Relaxed structures: GaAs0.6875P0.3125/AlAs0.125P0.875 on GaAs(001)

Each layer is strained to the substrate's lattice, and an alloy is one quasirandom cell.

A superlattice of the two layers (Al24As22Ga24P26), relaxed in r2SCAN:
96
Lattice="7.9917 0 0 0 7.9917 0 0 0 32.5226" pbc="T T T"
Ga 7.978 3.998 0.64
Ga 4.012 4.041 0.678
Ga 4.038 7.948 0.706
Ga 7.952 7.989 0.666
As 1.989 4.003 2.047
P 6.005 7.984 2.046
As 6.006 4.002 2.069
As 1.988 7.985 2.064
Ga 5.995 1.946 3.41
Ga 6.011 6.044 3.419
Ga 1.997 2.007 3.457
Ga 1.982 5.985 3.467
As 4.012 1.997 4.842
As 7.977 1.999 4.849
As 4.012 5.994 4.824
As 7.976 5.993 4.868
Ga 3.998 7.981 6.23
Ga 7.99 0.004 6.253
Ga 4.05 4.007 6.251
Ga 7.936 3.992 6.281
As 2.009 4.003 7.63
P 5.981 4.002 7.636
As 2.008 7.983 7.637
As 5.984 7.986 7.639
Ga 2.047 1.994 9.022
Ga 5.948 2.044 8.982
Ga 5.99 5.948 9.013
Ga 2.001 5.996 9.058
P 4.011 2 10.354
As 7.98 1.999 10.353
P 4.01 5.991 10.351
P 7.977 5.991 10.35
Ga 0.002 4.042 11.697
Ga 3.995 3.997 11.658
Ga 7.937 7.944 11.715
Ga 4.048 7.989 11.675
As 2.009 4.003 13.083
As 5.983 4.001 13.065
As 2.007 7.984 13.057
P 5.982 7.982 13.069
Ga 5.993 1.957 14.42
Ga 5.975 6.03 14.429
Ga 1.998 1.989 14.472
Ga 2.013 6.003 14.482
As 7.972 5.995 15.841
As 4.014 1.996 15.865
As 7.973 1.995 15.859
As 4.013 5.996 15.886
Al 7.945 7.981 17.248
Al 4.042 0.005 17.274
Al 4.009 3.991 17.288
Al 7.978 4.007 17.262
P 1.986 4.004 18.585
P 6.004 4.003 18.608
As 1.987 7.985 18.607
P 6.005 7.985 18.62
Al 1.951 2.045 19.937
Al 6.039 2.003 19.914
Al 5.998 5.989 19.947
Al 1.993 5.948 19.97
As 4 2.006 21.272
P 7.986 2.007 21.285
P 4.001 5.985 21.272
P 7.987 5.985 21.278
Al 4.001 4.037 22.633
Al 7.986 4.001 22.604
Al 0.001 7.988 22.592
Al 3.994 7.95 22.62
P 1.992 4.003 23.925
P 6 4.003 23.923
P 1.992 7.985 23.923
P 6 7.985 23.921
Al 1.999 1.998 25.233
Al 5.993 2.005 25.225
Al 1.993 5.994 25.243
Al 5.999 5.987 25.235
P 4.002 2.007 26.544
P 7.987 2.007 26.543
P 4.001 5.986 26.546
P 7.986 5.985 26.544
Al 4.037 0.001 27.841
Al 7.952 7.986 27.831
Al 0 4.003 27.871
Al 3.996 3.996 27.88
P 1.992 4.004 29.202
P 6 4.004 29.188
As 1.993 7.985 29.189
P 6.001 7.985 29.186
Al 1.954 2.032 30.534
Al 6.037 2 30.483
Al 5.997 5.993 30.518
Al 1.997 5.962 30.568
As 4.011 1.995 31.855
P 7.975 1.996 31.854
P 4.012 5.996 31.853
P 7.977 5.995 31.852
